Relaxed structures: amorphous Si62B21Al17 oxide

A learned potential made each cell by melting and quenching, and DFT then relaxed it at 0 K.

A cell of the glass, with its volume free (Al6B8O65Si22), relaxed in r2SCAN+rVV10:
101
Lattice="11.3488 0 0 0 11.3488 0 0 0 11.3488" pbc="T T T"
O 2.39 9.364 0.02
Si 11.306 3.452 0.057
Si 7.074 4.624 0.093
O 3.76 6.905 0.103
O 1.41 2.783 0.17
O 6.094 3.334 0.173
Si 2.623 1.766 0.322
O 9.76 9.191 0.44
O 6.151 5.832 0.717
O 6.895 10.448 0.823
Si 5.509 9.536 0.932
O 9.832 6.546 1.004
O 2.107 0.455 1.097
O 8.297 4.392 1.1
O 3.768 2.517 1.191
Si 4.922 6.712 1.169
Si 2.633 10.3 1.297
Si 5.345 2.651 1.422
O 10.893 4.168 1.443
O 4.286 10.408 1.449
B 7.063 0.401 1.467
O 5.976 1.178 1.552
Si 9.736 8.078 1.592
Si 9.611 5.118 1.715
O 5.505 8.132 1.737
O 8.286 0.63 1.951
O 11.104 8.302 2.431
O 8.407 8.166 2.458
O 4.21 6.018 2.624
O 5.469 3.643 2.747
O 1.998 9.74 2.665
O 2.025 7.185 2.932
O 9.347 5.263 3.297
Si 1.075 8.544 3.256
B 3.227 6.968 3.427
Si 8.291 0.526 3.616
Si 4.675 4.687 3.636
O 7.863 10.39 3.998
O 7.206 1.6 4.125
Al 8.123 8.674 4.102
O 9.777 0.849 4.195
O 3.306 4.22 4.289
B 9.22 4.711 4.517
O 3.771 7.406 4.529
O 6.733 7.961 4.789
O 0.75 8.803 4.808
O 5.588 5.372 4.864
O 9.517 8.187 5.031
O 10.146 3.867 5.053
Al 5.335 7.259 5.223
O 8.133 5.036 5.29
O 1.337 3.865 5.464
B 2.602 4.301 5.488
Si 10.728 8.926 5.737
Si 9.85 0.594 5.816
Al 6.871 1.496 5.836
Si 6.743 4.653 5.93
Si 11.265 4.275 6.135
O 10.343 10.44 6.085
O 5.477 0.503 6.158
O 6.4 3.167 6.248
O 11.11 1.445 6.399
O 11.183 5.863 6.368
O 3.999 9.942 6.426
O 8.434 0.99 6.485
O 3.205 4.834 6.589
B 4.463 11.273 6.759
O 4.912 7.407 6.974
O 11.081 8.289 7.198
O 6.601 5.648 7.275
O 11.114 3.627 7.623
Si 4.322 8.897 7.588
Si 10.799 6.787 7.665
O 3.759 0.455 7.826
Si 0.045 2.027 7.863
B 5.473 6.431 7.963
O 9.282 6.512 8.127
Si 3.416 4.579 8.194
O 5.683 9.553 8.232
O 1.585 1.843 8.28
O 3.92 3.056 8.368
O 4.559 5.642 8.62
Si 3.136 1.662 8.664
Al 7.791 6.009 8.683
O 0.496 6.424 8.85
O 3.346 8.428 8.759
O 10.438 1.359 8.956
O 6.379 7.186 8.965
O 2.137 4.762 9.145
B 0.875 5.243 9.411
Si 6.362 8.785 9.446
O 7.78 9.184 9.922
O 7.564 4.919 9.96
O 3.255 1.325 10.246
B 9.846 1.355 10.198
O 0.043 4.6 10.269
O 8.958 0.4 10.527
Al 3.379 8.306 10.474
O 5.234 9.012 10.699
O 10.173 2.353 11.083
Al 8.608 10.182 11.065

A cell of the glass, with its volume free (Al7B7O67Si23), relaxed in r2SCAN+rVV10:
104
Lattice="11.2556 0 0 0 11.2556 0 0 0 11.2556" pbc="T T T"
O 4.321 10.135 0.264
O 1.078 6.974 0.369
Si 7.759 10.65 0.39
O 2.842 4.469 0.565
O 9.818 7.131 0.865
O 8.775 2.379 1.005
Si 9.69 3.701 1.021
O 11.239 3.29 1.237
O 7.206 0.592 1.346
Si 0.8 1.849 1.282
O 8.149 9.361 1.287
B 7.701 1.838 1.649
O 4.744 3.12 1.704
Si 3.179 3.536 1.816
Al 3.75 9.839 1.828
O 2.235 2.233 1.945
O 2.086 10.196 1.911
O 11.136 0.81 2.05
O 9.165 4.868 2.042
O 10.775 9.217 2.107
Si 9.717 6.365 2.304
Si 9.208 9.012 2.449
O 7.119 2.578 2.611
O 4.511 8.412 2.57
Si 0.963 9.587 2.868
Si 5.672 3.083 3.03
O 11.097 6.172 3.114
O 8.866 7.536 3.086
O 3.02 4.416 3.154
O 1.607 8.137 3.288
O 4.528 10.651 3.495
Al 10.565 0.379 3.628
O 8.948 10.231 3.579
O 5.85 4.527 3.685
Si 4.969 9.043 3.957
O 4.883 2.085 4.062
Si 0.837 6.983 4.087
O 0.515 10.49 4.124
O 6.778 0.424 4.343
O 6.564 9.113 4.304
O 9.748 1.619 4.363
Si 5.163 0.576 4.518
Si 3.125 5.002 4.627
B 5.728 5.476 4.646
Si 7.624 10.34 4.574
O 1.844 5.953 4.805
O 4.45 5.941 4.895
O 8.181 4.092 4.982
O 4.082 8.624 5.234
O 6.785 5.986 5.347
O 0.045 7.784 5.278
Al 9.414 2.905 5.407
B 8.026 5.318 5.478
O 3.23 3.798 5.701
O 10.765 3.99 5.803
O 4.677 0.126 5.962
O 8.239 10.356 6.041
O 9.02 5.981 6.207
B 3.638 8.026 6.348
O 2.327 7.829 6.709
Si 10.343 5.177 6.766
Si 0.684 7.728 6.76
O 8.731 2.214 6.867
Si 3.675 3.612 7.243
O 0.296 6.214 7.237
O 4.464 7.672 7.413
Si 7.707 10.557 7.545
Al 4.864 0.614 7.619
O 4.741 4.775 7.643
O 6.727 0.756 7.653
O 4.154 2.177 7.703
O 0.228 8.877 7.792
Si 7.607 2.29 7.948
O 6.925 9.203 7.899
O 6.774 3.662 8.009
O 2.289 4.02 8.038
B 6.067 4.859 8.018
O 9.938 4.523 8.22
Al 6.092 7.737 8.239
O 6.575 6.072 8.372
O 8.984 10.916 8.443
B 1.976 4.934 8.914
O 4.616 10.753 8.908
Al 3.472 7.631 8.953
Si 0.85 9.425 9.217
O 1.012 11.021 9.237
O 2.76 6.008 9.425
O 2.274 8.721 9.415
O 8.116 1.942 9.452
Si 9.241 0.78 9.6
O 10.684 1.478 9.556
Si 10.452 5.04 9.619
O 10.442 6.644 9.729
O 5.036 8.251 9.706
O 0.88 4.741 9.815
B 0.58 0.839 9.965
Si 5.12 9.903 10.173
O 11.092 9.012 10.439
O 6.695 10.218 10.514
O 9.647 4.351 10.796
Si 10.936 7.517 11.018
O 9.11 11.198 10.968
O 1.225 1.298 11.058
Al 1.941 5.647 11.075

A cell of the glass, with its volume free (Al6B8O67Si23), relaxed in r2SCAN+rVV10:
104
Lattice="11.2087 0 0 0 11.2087 0 0 0 11.2087" pbc="T T T"
O 10.065 7.388 0.158
O 5.75 10.071 0.211
O 7.627 8.208 0.617
O 8.22 10.74 0.594
O 3.659 0.442 0.662
Si 2.829 1.822 0.943
Si 6.85 5.008 0.944
Si 9.046 0.775 1.142
O 5.992 1.415 1.091
Si 5.14 0.035 1.154
O 1.265 1.459 1.197
O 8.263 5.758 1.244
Si 8.812 7.275 1.2
Al 1.888 7.205 1.338
O 3.094 5.979 1.368
B 6.962 2.206 1.628
O 6.833 3.552 1.606
O 5.695 5.837 1.713
O 10.297 0.12 1.883
O 2.724 8.629 1.854
O 8.112 1.648 2.138
O 3.417 2.478 2.291
Si 0.483 0.716 2.388
Si 4.284 6.082 2.427
O 0.596 6.829 2.399
O 9.357 7.727 2.656
O 5.174 10.68 2.693
O 1.374 10.685 2.88
B 3.303 8.419 3.028
O 4.299 7.515 3.267
Si 10.779 7.486 3.438
O 0.102 1.71 3.609
Al 3.222 3.37 3.696
O 3.916 5.026 3.658
B 1.216 9.784 3.907
O 0.152 8.903 4.003
O 2.638 9.006 4.162
Si 5.621 11.038 4.201
O 5.709 1.443 4.385
O 1.727 3.525 4.508
O 7.041 10.337 4.547
O 10.553 6.516 4.725
Si 0.337 2.803 4.768
O 10.335 3.867 4.895
O 4.296 3.137 5.171
O 4.362 10.626 5.179
O 9.549 0.044 5.291
O 1.439 10.596 5.251
Al 4.352 4.954 5.432
O 5.95 5.473 5.447
B 5.213 2.131 5.468
Si 2.965 9.913 5.545
Si 10.017 5.28 5.615
Si 8.286 10.295 5.598
O 8.877 8.758 5.791
O 8.457 5.481 5.941
Al 11.124 0.062 6.029
O 0.348 1.865 6.152
O 3.285 5.502 6.638
Si 7.002 5.704 6.613
O 5.577 1.829 6.723
B 9.762 8.554 6.793
O 2.932 9.289 6.98
O 10.739 9.583 6.977
O 7.647 10.631 7.037
O 10.722 5.246 7.103
O 6.853 7.197 7.25
O 9.766 7.563 7.689
O 0.6 0.116 7.841
O 6.727 4.6 7.806
Al 0.741 1.942 7.937
B 5.721 7.689 7.877
O 5.505 9.005 7.999
B 0.297 10.01 8.083
O 4.003 0.272 8.195
Si 5.152 1.373 8.237
Si 3.393 6.026 8.154
O 2.235 2.623 8.309
Si 10.063 6.1 8.313
Al 3.994 9.767 8.345
O 4.809 6.768 8.377
O 2.173 7.067 8.471
Si 7.656 10.949 8.598
O 9.031 0.554 8.902
O 10.678 2.563 8.89
O 6.441 0.723 8.971
O 8.753 5.533 9.03
O 4.741 2.687 9.076
O 0.623 9.191 9.084
Si 7.517 4.493 9.214
O 3.264 4.856 9.263
O 8.108 3.011 9.408
Si 3.244 3.248 9.386
O 11.113 6.248 9.535
Si 1.91 8.263 9.502
Si 9.361 2.001 9.581
O 7.642 9.629 9.556
O 3.18 9.149 9.772
O 6.67 4.919 10.536
B 11.096 7.033 10.616
O 2.873 2.836 10.908
O 1.206 7.573 10.914
Si 7.288 9.629 11.138
O 9.551 1.754 11.17

A cell of the glass, with its volume free (Al7B7O65Si22), relaxed in r2SCAN+rVV10:
101
Lattice="11.4918 0 0 0 11.4918 0 0 0 11.4918" pbc="T T T"
O 6.172 1.526 0.002
O 1.973 5.238 0.044
Si 7.958 8.672 0.171
O 4.606 5.884 0.288
O 10.983 4.442 0.418
Si 3.06 6.401 0.437
Al 9.577 11.309 0.54
O 8.645 3.957 0.593
O 8.34 10.164 0.626
O 3.189 1.811 0.779
Al 4.817 1.319 0.945
B 9.902 4.082 1.144
O 9.806 1.339 1.369
O 7.857 7.679 1.427
O 0.888 1.701 1.467
B 2.208 1.354 1.617
O 2.886 6.908 1.928
O 10.999 10.783 1.862
Si 11.124 0.998 2.217
O 5.087 0.402 2.327
O 3.682 9.656 2.346
O 10.098 3.898 2.485
O 2.458 0.484 2.65
Si 8.502 7.664 2.915
Al 2.762 8.307 2.904
O 1.055 8.798 2.941
Si 3.822 11.115 2.946
O 9.774 8.706 2.955
Si 11.153 9.552 3.058
O 9.187 6.225 3.184
Si 10.15 5.018 3.631
O 11.089 1.172 3.82
O 7.24 7.924 3.869
O 0.192 5.557 3.981
O 3.962 8.039 4.454
O 11.063 10.374 4.465
O 3.941 11.134 4.56
B 10.887 0.201 4.785
Al 5.795 8.029 4.768
O 9.527 4.297 4.953
Si 0.585 6.225 5.426
O 1.442 7.585 5.456
O 5.978 9.669 5.554
Si 4.656 10.597 5.862
Al 3.024 8.041 5.972
O 10.541 0.533 6.054
O 10.632 6.333 6.132
O 5.878 7.053 6.202
Si 9.681 5.016 6.379
O 1.382 5.187 6.428
O 8.364 11.162 6.487
O 8.485 8.419 6.658
O 3.472 9.703 6.659
O 5.204 0.307 6.76
Al 7.401 9.761 6.777
B 9.635 11.358 6.857
O 8.397 5.735 7.002
O 3.515 6.546 6.955
O 10.284 3.933 7.416
Si 5.151 6.451 7.46
Si 2.328 5.528 7.672
Si 8.679 7.205 7.671
O 5.449 4.897 7.775
O 10.055 10.941 8.127
O 3.019 4.183 8.177
O 6.461 9.551 8.24
Si 5.102 0.741 8.32
O 4.757 2.316 8.318
Al 2.764 10.286 8.355
O 10.108 7.267 8.478
O 1.222 11.071 8.526
Si 4.535 3.85 8.638
O 2.51 8.65 8.728
O 7.563 7.22 8.837
O 5.089 7.35 8.826
O 1.908 6.419 8.939
O 6.559 0.665 9.031
Si 10.386 3.875 9.011
O 3.979 11.326 9.001
Si 11.302 10.664 9.117
Si 6.406 8.28 9.211
O 10.26 2.293 9.414
O 0.329 4.413 9.519
B 2.442 7.586 9.52
O 9.226 4.804 9.694
O 7.425 3.056 9.822
O 11.324 9.199 9.779
Si 10.504 7.802 9.943
B 9.89 1.208 10.061
Si 7.136 1.538 10.238
O 4.769 4.155 10.2
O 10.75 0.139 10.453
O 8.639 0.906 10.579
Si 7.993 4.34 10.645
O 11.419 6.763 10.768
O 2.839 7.589 10.821
O 9.193 8.133 10.782
O 6.58 8.646 10.78
Si 0.481 5.244 10.929
O 6.74 5.322 10.92
B 5.371 5.14 10.956
